Relaxed crystal structures

RuAsP3 (Pc), relaxed in r2SCAN+rVV10:
{"group": "Pc", "cell": {"a": 4.789, "b": 4.787, "c": 7.158, "beta": 99.69}, "sites": [["Ru", "2a", 0, 0.7566, 0], ["P", "2a", 0.2165, 0.0527, 0.2526], ["P", "2a", 0.7998, 0.4347, 0.7565], ["As", "2a", 0.3849, 0.4027, 0.0874], ["P", "2a", 0.6316, 0.093, 0.9078]]}

OsAs4 (P21/c), relaxed in r2SCAN+rVV10:
{"group": "P2_1/c", "cell": {"a": 5.051, "b": 5.035, "c": 7.469, "beta": 100.01}, "sites": [["Os", "2a", 0, 0, 0], ["As", "4e", 0.2017, 0.3079, 0.2483], ["As", "4e", 0.3677, 0.6645, 0.0852]]}

RuAs4 (C2/c), relaxed in r2SCAN+rVV10:
{"group": "C2/c", "cell": {"a": 5.571, "b": 11.401, "c": 6.657, "beta": 113.95}, "sites": [["Ru", "4e", 0, 0.9147, 0.25], ["As", "8f", 0.2551, 0.0661, 0.1583], ["As", "8f", 0.2675, 0.7639, 0.1865]]}

RuAs4 (P-1), relaxed in r2SCAN+rVV10:
{"group": "P-1", "cell": {"a": 5.052, "b": 7.577, "c": 8.06, "alpha": 110.5, "beta": 90.61, "gamma": 100.81}, "sites": [["Ru", "1a", 0, 0, 0], ["Ru", "2i", 0.0603, 0.6221, 0.3284], ["As", "2i", 0.1578, 0.1628, 0.7861], ["As", "2i", 0.1888, 0.7032, 0.8757], ["As", "2i", 0.2624, 0.4261, 0.4539], ["As", "2i", 0.3289, 0.908, 0.5577], ["As", "2i", 0.3862, 0.162, 0.224], ["As", "2i", 0.3962, 0.6302, 0.1076]]}

PtSi2As2 (P21/c), relaxed in r2SCAN:
{"group": "P2_1/c", "cell": {"a": 4.955, "b": 5.021, "c": 7.52, "beta": 100.46}, "sites": [["Pt", "2a", 0, 0, 0], ["As", "4e", 0.2205, 0.3212, 0.246], ["Si", "4e", 0.3748, 0.6583, 0.0765]]}

OsAs2P2 (P21/c), relaxed in r2SCAN+rVV10:
{"group": "P2_1/c", "cell": {"a": 4.911, "b": 4.893, "c": 7.172, "beta": 99.85}, "sites": [["Os", "2a", 0, 0, 0], ["P", "4e", 0.2018, 0.3082, 0.248], ["As", "4e", 0.3746, 0.6597, 0.092]]}

IrSiAs3 (Pc), relaxed in r2SCAN:
{"group": "Pc", "cell": {"a": 5, "b": 5.03, "c": 7.459, "beta": 100.38}, "sites": [["Ir", "2a", 0, 0.7579, 0], ["As", "2a", 0.2195, 0.0595, 0.2511], ["As", "2a", 0.7976, 0.432, 0.7557], ["As", "2a", 0.3859, 0.4005, 0.0772], ["Si", "2a", 0.6458, 0.0796, 0.9154]]}
